Relaxed point defects in Li2PSe3 (C2/m)

Each is one defect in a periodic cell, named by the atoms that it adds and removes. Nearby atoms may have rearranged, and its site needn't be the most stable one. Unless it was free, the lattice is the bulk crystal's, which may come from another functional.

Li in place of one Se atom (Li17P8Se23, charge +1), loosely relaxed in r2SCAN+rVV10:
48
Lattice="-5.2609 -5.6064 6.8777 -5.2609 5.6064 6.8777 -7.7491 -5.6064 -7.1123" pbc="T T T"
P -7.647 -5.607 -6.017
Li -8.696 -3.701 -3.652
Se -10.788 -7.443 -1.977
Se -10.789 -3.777 -1.957
Se -7.63 -5.617 -1.85
Se -7.547 -1.879 -1.747
P -9.77 -5.613 -1.354
Li -9.778 -2.039 -0.361
Li -12.948 -7.486 -0.246
Li -12.938 -3.737 -0.204
Li -6.501 -3.661 -0.054
Li -3.288 -1.846 -0.144
P -9.774 -5.614 0.897
P -6.665 -0.014 1.145
Se -11.76 -9.426 1.453
Se -8.781 -7.463 1.508
Se -11.897 -5.614 1.479
Se -8.778 -3.781 1.536
Se -11.759 -1.784 1.471
Se -5.398 -1.83 1.517
Se -1.98 -0.002 1.742
Li -13.95 -1.893 3.22
Li -10.621 0.002 3.189
Li -10.873 -7.276 3.297
Li -10.87 -3.965 3.301
Li -4.3 -3.791 3.266
Li -7.068 -2.009 3.448
Li -7.157 2.106 3.411
Se -16.114 -5.616 4.825
Se -9.396 -1.822 4.847
Se -9.441 1.806 4.885
Se -6.289 0.024 5.042
Se -9.734 -5.618 5.063
Se -12.817 -3.765 5.117
Se -6.262 -3.783 5.246
Se -6.227 3.734 5.265
P -8.404 -0.004 5.579
P -11.826 -5.62 5.787
Li -15.055 -3.594 6.484
Li -8.566 -3.787 6.758
Li -11.802 -1.97 6.806
P -8.466 -0.015 7.833
Se -10.701 -3.774 8.388
Se -7.478 -1.892 8.391
Se -10.578 -0.022 8.43
Se -7.492 1.864 8.408
Li -9.528 -1.88 10.152
P -10.441 -0.011 12.609

Li in place of one Se atom (Li17P8Se23, charge +3), loosely relaxed in r2SCAN+rVV10:
48
Lattice="-5.2609 -5.6064 6.8777 -5.2609 5.6064 6.8777 -7.7491 -5.6064 -7.1123" pbc="T T T"
Li -8.941 -3.309 -3.469
Se -10.737 -7.484 -1.862
Se -7.713 -5.364 -1.934
Se -10.962 -3.766 -1.876
Se -7.42 -1.859 -1.829
P -9.819 -5.564 -1.346
Li -9.71 -1.884 -0.365
Li -3.578 -1.9 -0.102
Li -12.932 -3.98 -0.044
Li -6.609 -3.687 0.021
P -13.457 -0.645 0.379
P -9.76 -5.593 0.902
P -6.51 0.069 0.99
Se -11.888 -1.709 1.407
Se -8.605 -7.355 1.483
Se -11.856 -5.817 1.535
Se -8.899 -3.657 1.482
Se -8.676 0.026 1.453
Se -5.549 -1.806 1.579
Se -2.122 0.087 1.722
Li -10.859 -3.994 3.202
Li -7.57 -1.881 3.243
Li -14.036 -1.785 3.234
Li -10.558 -7.314 3.325
Li -4.203 -3.513 3.308
Li -7.661 1.791 3.265
Li -10.753 -0.256 3.456
Se -16.094 -5.453 4.841
Se -12.749 -3.706 4.986
Se -6.444 0.124 5
Se -9.629 -5.551 5.057
Se -9.53 -1.86 5.103
Se -9.701 1.758 5.064
Se -6.296 -3.557 5.166
Se -6.301 3.898 5.461
P -11.753 -5.552 5.617
P -5.156 -5.295 5.631
P -8.51 0.009 5.69
Li -14.728 -3.559 6.631
Li -5.26 -1.605 6.649
Li -11.729 -1.826 6.727
Li -8.611 -3.71 6.846
P -8.479 0.051 7.936
Se -7.404 -1.824 8.413
Se -7.472 1.942 8.405
Se -10.8 -3.679 8.482
Se -10.561 0 8.618
Li -9.342 -1.828 10.205

Li in place of one Se atom (Li17P8Se23, charge -1), loosely relaxed in r2SCAN+rVV10:
48
Lattice="-5.2609 -5.6064 6.8777 -5.2609 5.6064 6.8777 -7.7491 -5.6064 -7.1123" pbc="T T T"
P -7.764 -5.655 -6.015
Li -8.69 -3.808 -3.557
Se -10.854 -7.451 -1.953
Se -7.66 -5.649 -1.874
Se -10.761 -3.82 -1.841
Se -7.452 -1.859 -1.794
P -9.753 -5.684 -1.202
Li -9.736 -1.973 -0.409
Li -12.962 -3.902 -0.296
Li -3.253 -1.874 -0.153
Li -12.871 -7.516 -0.123
Li -6.816 -3.391 0.333
P -9.571 -5.692 1.032
P -6.594 0.044 1.135
Se -11.64 -9.651 1.438
Se -8.893 -7.835 1.375
Se -12.198 -1.979 1.449
Se -11.789 -5.652 1.5
Se -5.227 -1.704 1.521
Se -8.818 -2.646 1.743
Se -2.097 0.186 1.7
Li -10.18 -0.797 2.652
Li -10.853 -7.388 3.205
Li -10.513 -3.951 3.159
Li -14.129 -1.738 3.233
Li -7.342 2.358 3.176
Li -4.312 -3.706 3.276
Li -7.111 -2.034 3.312
Se -16.151 -5.699 4.836
Se -9.61 -5.638 5.01
Se -12.686 -3.773 5.017
Se -9.416 1.856 4.956
Se -6.392 -0.118 5.059
Se -6.2 -3.732 5.234
Se -9.662 -1.763 5.153
Se -6.283 3.721 5.196
P -8.501 0.011 5.649
P -11.706 -5.606 5.742
Li -15.036 -3.707 6.296
Li -8.535 -3.694 6.708
Li -11.809 -1.953 6.833
P -8.51 0.033 7.896
Se -10.608 -3.73 8.381
Se -7.506 -1.844 8.463
Se -10.623 0.035 8.534
Se -7.441 1.848 8.462
Li -9.559 -1.948 10.177
P -10.495 -0.037 12.61

Li in place of one Se atom (Li17P8Se23, charge +2, atomic moments summing to 0.6 μB), loosely relaxed in r2SCAN+rVV10:
48
Lattice="-5.2609 -5.6064 6.8777 -5.2609 5.6064 6.8777 -7.7491 -5.6064 -7.1123" pbc="T T T"
P -7.681 -5.613 -6.008
Li -8.707 -3.705 -3.657
Se -10.79 -7.448 -1.978
Se -10.797 -3.787 -1.963
Se -7.639 -5.612 -1.848
Se -7.513 -1.872 -1.714
P -9.779 -5.618 -1.357
Li -9.806 -2.044 -0.366
Li -3.209 -1.857 -0.264
Li -12.936 -7.484 -0.233
Li -12.931 -3.744 -0.195
Li -6.517 -3.722 -0.083
P -9.781 -5.618 0.89
P -6.357 -0.008 1.09
Se -11.812 -9.424 1.469
Se -8.788 -7.475 1.493
Se -11.906 -5.624 1.481
Se -8.794 -3.771 1.519
Se -11.808 -1.799 1.478
Se -5.324 -1.887 1.556
Se -2.022 -0.004 1.721
Li -13.959 -1.897 3.221
Li -10.726 -0.009 3.216
Li -10.86 -7.298 3.271
Li -10.875 -3.942 3.27
Li -4.26 -3.846 3.361
Li -7.13 -2.028 3.483
Li -7.213 2.122 3.457
Se -16.099 -5.617 4.871
Se -9.452 -1.82 4.867
Se -9.502 1.805 4.897
Se -9.679 -5.613 4.986
Se -6.339 0.027 5.041
Se -12.782 -3.762 5.158
Se -6.221 -3.763 5.238
Se -6.191 3.721 5.252
P -8.456 0 5.584
P -11.757 -5.616 5.725
Li -15.078 -3.591 6.499
Li -8.48 -3.77 6.623
Li -11.782 -1.904 6.771
P -8.536 -0.01 7.835
Se -10.612 -3.721 8.429
Se -7.55 -1.89 8.403
Se -7.562 1.871 8.417
Se -10.634 -0.017 8.464
Li -9.498 -1.812 10.244
P -10.437 -0.01 12.624

P in place of one Li atom (Li15P9Se24, charge +2), relaxed in r2SCAN+rVV10:
48
Lattice="-5.2609 -5.6064 6.8777 -5.2609 5.6064 6.8777 -7.7491 -5.6064 -7.1123" pbc="T T T"
P -7.783 -5.609 -5.999
Li -8.642 -3.692 -3.692
Se -7.744 -5.577 -1.951
Se -10.839 -7.481 -1.835
Se -10.849 -3.711 -1.788
Se -7.508 -1.878 -1.819
P -9.822 -5.633 -1.267
Li -13.005 -7.546 -0.234
Li -9.645 -1.864 -0.184
Li -6.509 -3.732 -0.124
Li -3.393 -1.866 -0.099
P -9.753 -5.598 0.967
P -6.493 -0.002 1.001
Se -12.022 -1.97 1.35
Se -11.883 -9.491 1.48
Se -8.751 -7.454 1.535
Se -8.71 -3.758 1.487
Se -11.872 -5.583 1.574
Se -5.495 -1.874 1.571
Se -8.603 0.021 1.613
Se -2.112 -0.003 1.749
Li -7.609 -1.908 3.208
Li -10.752 -3.776 3.319
Li -14.091 -1.886 3.291
Li -7.563 1.834 3.3
Li -10.703 -7.436 3.362
Li -4.384 -3.688 3.457
Se -16.163 -5.61 4.888
Se -9.671 -5.575 5.018
Se -12.814 -3.761 5.066
Se -9.477 -1.867 5.087
Se -6.388 0.054 5.079
Se -9.585 1.831 5.119
Se -6.402 -3.895 5.161
Se -6.254 3.631 5.278
P -11.782 -5.609 5.632
P -8.519 0.011 5.661
Li -14.958 -3.724 6.689
Li -11.772 -1.94 6.748
Li -8.575 -3.725 6.84
P -5.295 1.972 6.854
P -8.453 -0.021 7.892
Se -10.734 -3.755 8.446
Se -7.44 1.916 8.399
Se -7.424 -1.858 8.47
Se -10.528 0.034 8.581
Li -9.431 -1.879 10.214
P -10.489 0 12.648

P in place of one Li atom (Li15P9Se24, charge +4), relaxed in r2SCAN+rVV10:
48
Lattice="-5.2609 -5.6064 6.8777 -5.2609 5.6064 6.8777 -7.7491 -5.6064 -7.1123" pbc="T T T"
P -7.798 -5.63 -6.012
Li -8.51 -3.64 -3.752
Se -7.826 -5.499 -1.962
Se -10.86 -7.527 -1.89
Se -7.548 -1.83 -1.831
Se -11.008 -3.722 -1.727
P -9.897 -5.67 -1.304
Li -9.653 -1.799 -0.179
Li -6.502 -3.691 -0.134
Li -3.36 -1.798 -0.061
P -9.835 -5.591 0.92
P -6.487 0.047 1.001
Se -12.03 -2.019 1.297
Se -12.046 -5.46 1.379
Se -11.789 -9.581 1.467
Se -8.997 -7.503 1.539
Se -8.77 -3.783 1.455
Se -5.481 -1.833 1.576
Se -8.59 0.056 1.639
Se -2.11 0.016 1.773
Li -7.609 -1.99 3.104
Li -10.745 -3.698 3.346
Li -14.086 -1.884 3.279
Li -7.523 1.917 3.283
Li -10.682 -7.604 3.518
Li -4.509 -3.63 3.498
Se -16.167 -5.603 4.859
Se -9.689 -5.566 4.988
Se -12.795 -3.697 5.064
Se -9.283 -1.885 5.084
Se -6.487 -3.983 5.154
Se -9.492 1.834 5.171
Se -6.223 0.135 5.25
Se -6.255 3.589 5.332
P -11.793 -5.562 5.625
P -8.438 0.019 5.71
Li -14.969 -3.769 6.594
Li -11.778 -1.914 6.764
Li -8.573 -3.764 6.898
Li -5.272 -2.081 6.867
P -5.27 1.869 6.868
P -8.386 -0.061 7.932
Se -10.735 -3.701 8.439
Se -7.267 1.88 8.363
Se -7.425 -1.922 8.515
Se -10.455 0.122 8.59
Li -9.462 -1.889 10.225
P -10.479 -0.029 12.642

P in place of one Li atom (Li15P9Se24, charge -2), loosely relaxed in r2SCAN+rVV10:
48
Lattice="-5.2609 -5.6064 6.8777 -5.2609 5.6064 6.8777 -7.7491 -5.6064 -7.1123" pbc="T T T"
P -7.603 -5.57 -5.831
Li -8.769 -3.675 -3.558
Se -10.84 -7.404 -1.917
Se -7.658 -5.609 -1.872
Se -10.874 -3.731 -1.824
Se -7.553 -1.932 -1.692
P -9.799 -5.556 -1.337
Li -12.951 -7.469 -0.174
Li -3.048 -2.031 -0.051
Li -9.771 -1.947 -0.112
Li -6.512 -3.791 -0.001
P -9.806 -5.641 0.893
P -6.485 -0.071 1.066
Se -8.823 -7.539 1.295
Se -8.718 -3.842 1.541
Se -11.895 -9.283 1.591
Se -11.859 -5.606 1.606
Se -5.453 -1.927 1.641
Se -11.91 -1.838 1.613
Se -8.586 -0.046 1.715
Se -1.997 0.031 1.814
Li -10.783 -7.501 3.325
Li -13.988 -1.862 3.266
Li -10.692 -3.934 3.38
Li -7.465 -1.842 3.421
Li -7.522 1.78 3.436
Li -4.136 -3.958 3.457
Se -9.585 -5.89 5.006
Se -15.991 -5.56 5.084
Se -12.79 -3.804 5.128
Se -6.428 -0.049 5.076
Se -9.527 -1.966 5.204
Se -6.126 -3.797 5.285
Se -9.608 1.737 5.259
P -5.943 3.665 5.528
P -11.774 -5.666 5.716
P -8.5 -0.088 5.747
Li -15.116 -3.685 6.62
Li -8.41 -3.831 6.798
Li -11.732 -1.963 6.813
P -8.414 -0.064 7.983
Se -10.677 -3.841 8.469
Se -7.391 -1.947 8.499
Se -7.396 1.769 8.555
Se -10.502 -0.204 8.74
Li -9.381 -1.925 10.406
Se -12.522 -1.337 10.719
P -10.363 -0.031 12.819

P in place of one Li atom (Li15P9Se24, charge -4), loosely relaxed in r2SCAN+rVV10:
48
Lattice="-5.2609 -5.6064 6.8777 -5.2609 5.6064 6.8777 -7.7491 -5.6064 -7.1123" pbc="T T T"
P -7.696 -5.554 -6.028
Li -8.626 -3.646 -3.54
P -9.468 -7.467 -3.139
Se -10.716 -3.957 -1.912
Se -7.411 -1.901 -1.711
Se -7.296 -5.185 -1.646
P -9.43 -5.75 -1.378
Li -9.725 -2.004 -0.34
Li -12.991 -3.607 0.186
Li -6.53 -3.596 0.193
Li -3.114 -1.928 0.163
P -9.64 -5.507 0.897
P -6.423 -0.012 0.93
Se -11.907 -9.288 1.352
Se -11.796 -5.602 1.534
Se -11.764 -1.67 1.459
Se -8.684 -7.388 1.577
Se -8.52 -0.012 1.583
Se -2.047 0.243 1.595
Se -8.838 -3.573 1.668
Se -5.332 -1.772 1.662
Li -10.678 -7.383 3.342
Li -4.186 -4.109 3.334
Li -11.167 -3.686 3.323
Li -7.415 -1.873 3.29
Li -7.484 1.797 3.329
Se -13.275 -3.272 4.821
Se -3.756 -2.241 4.843
Se -16.171 -5.787 4.855
Se -9.544 -2.042 4.971
Se -6.463 -0.114 5.037
Se -9.554 -5.735 5.098
Se -6.47 -4.042 5.081
Se -9.471 1.834 5.112
Se -6.195 3.529 5.306
P -11.717 -5.516 5.609
P -8.593 -0.139 5.626
Li -15.268 -3.492 6.383
Li -11.85 -1.833 6.519
Li -8.539 -3.744 6.749
Li -5.348 -1.886 6.888
P -8.412 0.044 7.805
Se -10.754 -3.674 8.353
Se -7.486 -1.926 8.384
Se -10.542 -0.117 8.505
Se -7.327 2.249 9.01
Li -9.377 -2.067 10.25
P -10.522 -0.124 12.604

P in place of one Li atom (Li15P9Se24, charge +1, atomic moments summing to 0.5 μB), loosely relaxed in r2SCAN+rVV10:
48
Lattice="-5.2609 -5.6064 6.8777 -5.2609 5.6064 6.8777 -7.7491 -5.6064 -7.1123" pbc="T T T"
P -7.778 -5.579 -6.013
Li -8.512 -3.845 -3.637
Se -10.522 -3.699 -1.988
Se -10.841 -7.423 -1.894
Se -7.595 -5.768 -1.93
Se -7.56 -1.83 -1.829
P -9.711 -5.628 -1.344
Li -12.995 -7.43 -0.22
Li -6.511 -3.742 -0.163
Li -9.648 -1.914 -0.161
Li -3.393 -1.885 0.032
P -9.73 -5.598 0.908
P -6.526 -0.007 0.997
Se -12.029 -1.954 1.315
Se -11.855 -9.468 1.442
Se -8.774 -7.48 1.509
Se -11.832 -5.554 1.544
Se -8.669 -3.778 1.494
Se -5.534 -1.866 1.581
Se -8.647 0.048 1.571
Se -2.089 0.014 1.774
Li -10.744 -7.363 3.31
Li -10.681 -3.84 3.302
Li -14.075 -1.967 3.261
Li -7.608 -1.77 3.292
Li -7.559 1.786 3.321
Li -4.452 -3.832 3.399
Se -16.195 -5.677 4.866
Se -9.643 -5.612 5.055
Se -12.745 -3.739 5.053
Se -9.538 -1.838 5.118
Se -6.44 0.012 5.058
Se -9.547 1.877 5.145
Se -6.377 -3.829 5.175
Se -6.378 3.713 5.315
P -11.764 -5.613 5.631
P -8.538 0.021 5.718
Li -14.951 -3.682 6.599
Li -11.768 -1.939 6.784
P -5.305 2.204 6.789
Li -8.571 -3.68 6.868
P -8.546 -0.015 7.971
Se -10.757 -3.769 8.459
Se -7.442 -1.833 8.503
Se -10.663 -0.123 8.561
Se -7.71 1.891 8.643
Li -9.439 -1.96 10.225
P -10.506 0.031 12.636

P in place of one Li atom (Li15P9Se24, charge -1, atomic moments summing to 0.6 μB), loosely relaxed in r2SCAN+rVV10:
48
Lattice="-5.2609 -5.6064 6.8777 -5.2609 5.6064 6.8777 -7.7491 -5.6064 -7.1123" pbc="T T T"
P -7.595 -5.556 -5.79
Li -8.745 -3.692 -3.563
Se -10.838 -7.439 -1.893
Se -7.66 -5.653 -1.878
Se -10.781 -3.728 -1.844
Se -7.527 -1.919 -1.739
P -9.789 -5.591 -1.327
Li -12.974 -7.466 -0.166
Li -9.745 -1.972 -0.087
Li -6.512 -3.801 -0.041
Li -3.245 -2.036 -0.02
P -9.773 -5.643 0.909
P -6.471 -0.061 1.045
Se -8.782 -7.536 1.353
Se -8.68 -3.843 1.54
Se -11.88 -9.274 1.597
Se -11.832 -5.598 1.603
Se -5.46 -1.924 1.616
Se -11.915 -1.848 1.601
Se -8.581 -0.054 1.658
Se -1.999 0.032 1.814
Li -10.738 -7.456 3.316
Li -10.715 -3.834 3.318
Li -14.016 -1.867 3.261
Li -7.49 -1.848 3.414
Li -7.526 1.655 3.413
Li -4.151 -3.909 3.457
Se -16.043 -5.634 5.026
Se -9.673 -5.703 5.068
Se -12.766 -3.784 5.11
Se -6.423 -0.064 5.095
Se -9.52 -1.956 5.205
Se -9.633 1.72 5.216
Se -6.176 -3.84 5.29
P -11.788 -5.657 5.687
P -8.505 -0.079 5.737
P -5.896 3.584 5.675
Li -15.058 -3.709 6.628
Li -8.431 -3.796 6.843
Li -11.73 -1.948 6.815
P -8.421 -0.037 7.974
Se -10.668 -3.841 8.457
Se -7.432 -1.923 8.528
Se -7.405 1.793 8.538
Se -10.514 -0.075 8.632
Li -9.42 -1.905 10.333
Se -12.381 -1.545 10.846
P -10.366 -0.01 12.875

P in place of one Li atom (Li15P9Se24, charge -3, atomic moments summing to 0.6 μB), relaxed in r2SCAN+rVV10:
48
Lattice="-5.2609 -5.6064 6.8777 -5.2609 5.6064 6.8777 -7.7491 -5.6064 -7.1123" pbc="T T T"
P -7.759 -5.637 -6.062
Li -8.513 -3.681 -3.496
P -9.447 -7.288 -2.945
Se -10.652 -3.963 -1.938
Se -7.42 -1.884 -1.699
Se -7.229 -5.195 -1.599
P -9.36 -5.73 -1.404
Li -12.975 -7.452 -0.154
Li -12.853 -3.779 -0.153
Li -9.72 -2.012 -0.247
Li -3.197 -1.896 -0.02
Li -6.629 -3.531 0.241
P -9.632 -5.498 0.947
P -6.432 0.018 0.921
Se -11.962 -9.388 1.387
Se -11.891 -1.808 1.39
Se -11.803 -5.616 1.538
Se -2.119 0.122 1.524
Se -8.733 -7.445 1.576
Se -8.524 0.041 1.599
Se -5.354 -1.751 1.652
Se -8.838 -3.576 1.831
Li -10.696 -7.301 3.333
Li -11.225 -3.642 3.298
Li -7.418 -1.784 3.304
Li -7.512 1.936 3.274
Li -4.233 -4.075 3.39
Se -13.286 -3.236 4.847
Se -16.159 -5.794 4.864
Se -3.746 -2.22 4.871
Se -6.448 -4.036 5.049
Se -9.569 -5.669 5.089
Se -9.463 -1.904 5.074
Se -6.398 -0.034 5.075
Se -9.483 1.875 5.149
Se -6.188 3.53 5.219
P -11.736 -5.494 5.596
P -8.506 -0.01 5.664
Li -15.269 -3.558 6.45
Li -11.853 -1.847 6.577
Li -8.499 -3.757 6.747
P -8.462 -0.031 7.902
Se -10.727 -3.671 8.346
Se -7.431 -1.905 8.434
Se -7.448 1.791 8.543
Se -10.556 -0.114 8.561
Li -9.389 -2.104 10.302
P -10.524 -0.132 12.569

P in place of one Se atom (Li16P9Se23, charge +1), relaxed in r2SCAN+rVV10:
48
Lattice="-5.2609 -5.6064 6.8777 -5.2609 5.6064 6.8777 -7.7491 -5.6064 -7.1123" pbc="T T T"
P -7.941 -5.294 -6.021
Li -8.781 -3.767 -3.38
Se -10.691 -7.449 -1.982
Se -7.64 -5.583 -1.804
Se -10.763 -3.717 -1.702
Se -7.603 -1.839 -1.711
P -9.758 -5.617 -1.221
Li -6.5 -3.686 -0.093
Li -12.886 -3.545 -0.09
Li -3.25 -1.92 -0.067
Li -9.702 -1.876 -0.012
P -9.803 -5.678 1.013
P -6.451 0.025 1.012
P -12.777 -8.779 1.345
Se -8.991 -7.671 1.514
Se -11.916 -5.459 1.568
Se -8.638 -3.929 1.619
Se -5.436 -1.822 1.615
Se -11.9 -1.275 1.625
Se -8.569 0.048 1.614
Se -2.28 -0.028 1.695
Li -11.067 -7.555 3.209
Li -10.684 -3.87 3.308
Li -13.896 -1.67 3.261
Li -7.499 -1.696 3.314
Li -7.545 2.019 3.322
Li -4.197 -3.977 3.376
Se -6.349 -3.816 4.933
Se -9.683 -5.734 4.971
Se -16.187 -5.622 4.992
Se -12.711 -3.742 5.029
Se -6.361 0.104 5.003
Se -9.49 -1.843 5.1
Se -9.521 1.816 5.235
Se -6.274 3.729 5.286
P -11.756 -5.622 5.65
P -8.431 -0.026 5.694
Li -5.19 -1.857 6.274
Li -14.901 -3.716 6.453
Li -8.564 -3.859 6.556
Li -11.748 -1.932 6.724
P -8.259 -0.121 7.937
Se -10.724 -3.681 8.408
Se -7.362 -2.397 8.461
Se -10.327 -0.306 8.628
Se -7.339 1.733 8.611
Li -9.514 -2.109 10.487
P -10.577 0.048 12.621

P in place of one Se atom (Li16P9Se23, charge +3), loosely relaxed in r2SCAN+rVV10:
48
Lattice="-5.2609 -5.6064 6.8777 -5.2609 5.6064 6.8777 -7.7491 -5.6064 -7.1123" pbc="T T T"
P -7.74 -5.1 -6.132
Li -8.836 -3.635 -3.135
Se -10.538 -7.597 -2.117
Se -10.893 -3.863 -1.685
Se -7.652 -5.537 -1.639
Se -7.521 -1.952 -1.561
P -9.802 -5.739 -1.243
Li -9.801 -1.885 -0.14
Li -3.257 -1.91 -0.044
Li -6.383 -3.699 0.087
P -9.987 -5.957 0.974
P -6.385 0.035 1.051
Se -12.303 -6.095 1.159
P -12.862 -8.328 1.602
Se -9.222 -7.912 1.562
Se -8.506 -0.033 1.624
Se -9.214 -4.049 1.664
Se -5.295 -1.767 1.67
Se -11.633 -0.818 1.727
Se -2.009 0.293 1.794
Li -13.679 -1.423 3.23
Li -4.238 -3.882 3.316
Li -7.443 -1.776 3.256
Li -7.523 2.041 3.276
Li -10.814 -7.844 3.632
Li -10.634 -3.789 3.665
Se -16.157 -5.63 4.851
Se -6.388 -3.786 4.945
Se -6.393 0.163 4.891
Se -9.644 -5.776 5.009
Se -12.759 -3.878 4.99
Se -9.411 -1.879 5.105
Se -9.539 1.816 5.276
Se -6.315 3.83 5.296
P -11.714 -5.674 5.702
P -8.429 -0.014 5.655
Li -5.129 -1.785 5.836
Li -14.856 -3.937 6.432
Li -11.668 -1.992 6.584
Li -8.545 -3.879 6.652
Li -5.429 1.858 6.679
P -8.28 0.014 7.9
Se -10.699 -3.631 8.385
Se -7.405 -2.171 8.549
Se -10.342 -0.209 8.581
Se -7.298 1.819 8.58
Li -9.599 -2.099 10.455
P -10.513 0.104 12.546

P in place of one Se atom (Li16P9Se23, charge -3), relaxed in r2SCAN+rVV10:
48
Lattice="-5.2609 -5.6064 6.8777 -5.2609 5.6064 6.8777 -7.7491 -5.6064 -7.1123" pbc="T T T"
P -7.732 -5.542 -5.98
Li -8.864 -3.464 -3.727
Se -7.681 -5.568 -1.914
Se -10.794 -7.434 -1.808
Se -10.841 -3.73 -1.803
Se -7.507 -1.953 -1.796
P -9.787 -5.576 -1.277
Li -6.366 -3.71 -0.118
Li -9.665 -1.788 -0.122
Li -13.085 -3.644 -0.01
Li -3.181 -2.053 0.175
P -9.701 -5.631 0.954
P -6.602 0.005 1.005
Se -11.975 -9.271 1.405
Se -8.663 -7.503 1.478
Se -8.707 -3.754 1.483
Se -11.899 -1.719 1.493
Se -11.818 -5.651 1.572
Se -5.464 -1.844 1.555
P -8.579 0.016 1.551
Se -2.083 0.137 1.742
Li -7.628 -1.724 3.204
Li -10.735 -3.963 3.281
Li -14.029 -1.655 3.272
Li -10.624 -7.727 3.395
Li -4.244 -3.672 3.41
Li -7.563 1.52 3.363
Se -9.786 -2.031 4.642
Se -16.202 -5.602 4.921
Se -9.66 -5.743 4.996
Se -12.865 -3.908 4.974
Se -6.539 -0.209 5.074
Se -9.47 1.793 5.138
Se -6.291 -3.727 5.175
Se -6.326 3.741 5.242
P -11.759 -5.675 5.64
P -8.718 -0.299 5.741
Li -8.642 -3.559 6.587
Li -11.702 -2.015 6.57
Li -14.934 -3.816 6.775
Li -5.39 -1.861 6.902
P -8.307 0.285 7.912
Se -10.667 -3.763 8.348
Se -7.546 -1.808 8.523
Se -10.484 0.198 8.58
Se -7.256 2.063 9.004
Li -9.608 -1.697 10.134
P -10.556 0.006 12.65

P in place of one Se atom (Li16P9Se23, charge +2, atomic moments summing to 0.5 μB), loosely relaxed in r2SCAN+rVV10:
48
Lattice="-5.2609 -5.6064 6.8777 -5.2609 5.6064 6.8777 -7.7491 -5.6064 -7.1123" pbc="T T T"
P -7.535 -5.451 -5.958
Li -8.817 -3.898 -3.488
Se -10.65 -7.567 -2.009
Se -7.634 -5.604 -1.774
Se -10.781 -3.811 -1.803
Se -7.527 -1.906 -1.726
P -9.783 -5.69 -1.281
Li -9.732 -1.957 -0.103
Li -6.513 -3.719 0.013
Li -3.245 -1.835 -0.016
P -9.843 -5.747 0.974
P -6.486 0.012 1.022
P -12.714 -7.654 1.346
Se -11.894 -1.847 1.444
Se -9.234 -7.779 1.531
Se -12.055 -5.423 1.495
Se -5.425 -1.799 1.641
Se -8.613 -0.022 1.615
Se -8.803 -3.978 1.653
Se -1.95 0.041 1.768
Li -13.803 -1.7 3.202
Li -7.445 -1.701 3.339
Li -7.575 2.034 3.277
Li -4.275 -4.021 3.427
Li -10.701 -3.433 3.475
Li -10.716 -7.629 3.608
Se -16.161 -5.767 4.872
Se -9.681 -5.614 5.014
Se -12.81 -3.798 5.043
Se -6.398 0.194 4.969
Se -6.359 -3.932 5.072
Se -9.332 -1.947 5.212
Se -9.608 1.791 5.257
Se -6.358 3.728 5.273
P -11.769 -5.624 5.659
P -8.451 0.003 5.689
Li -5.256 -1.854 5.863
Li -14.966 -3.935 6.453
Li -11.659 -1.987 6.61
Li -8.426 -3.961 6.823
Li -5.292 2.024 6.823
P -8.363 0.052 7.928
Se -10.758 -3.681 8.403
Se -7.266 -1.984 8.508
Se -10.415 -0.256 8.597
Se -7.419 1.864 8.588
Li -9.684 -2.119 10.46
P -10.499 -0.067 12.701

Se in place of one Li atom (Li15P8Se25, charge +1), loosely relaxed in r2SCAN+rVV10:
48
Lattice="-5.2609 -5.6064 6.8777 -5.2609 5.6064 6.8777 -7.7491 -5.6064 -7.1123" pbc="T T T"
P -7.592 -5.573 -5.98
Li -8.684 -3.536 -3.595
Se -10.648 -7.313 -2.039
Se -7.541 -5.299 -1.762
Se -10.819 -3.672 -1.814
Se -7.486 -1.874 -1.782
P -9.626 -5.387 -1.233
Li -9.659 -1.875 -0.226
Li -3.28 -2.035 -0.045
Li -6.503 -3.662 0.06
P -9.731 -5.588 0.981
P -6.475 -0.005 0.995
Se -11.907 -9.278 1.378
Se -11.873 -1.833 1.43
Se -8.737 -7.476 1.462
Se -11.86 -5.608 1.533
Se -8.76 -3.725 1.605
Se -5.38 -1.814 1.597
Se -8.58 -0.032 1.605
Se -1.959 -0.04 1.922
Se -14.245 -1.912 3.169
Li -10.72 -7.485 3.299
Li -4.413 -3.982 3.327
Li -10.758 -3.794 3.299
Li -7.464 -1.877 3.34
Li -7.515 1.834 3.334
Se -16.221 -5.614 4.865
Se -9.659 -5.639 5.003
Se -9.626 -1.874 4.974
Se -12.769 -3.711 5.077
Se -6.444 -0.045 5.091
Se -9.565 1.812 5.126
Se -6.327 -3.769 5.231
Se -6.341 3.73 5.281
P -11.759 -5.607 5.624
P -8.58 -0.079 5.625
Li -14.988 -3.765 6.63
Li -8.71 -3.666 6.595
Li -11.762 -1.865 6.731
Li -5.317 1.857 6.935
Li -5.503 -1.907 6.984
P -8.626 -0.172 7.841
Se -10.72 -3.76 8.411
Se -7.63 -2.054 8.434
Se -10.721 -0.134 8.496
Se -7.594 1.597 8.592
Li -9.6 -1.882 10.285
P -10.556 -0.018 12.654
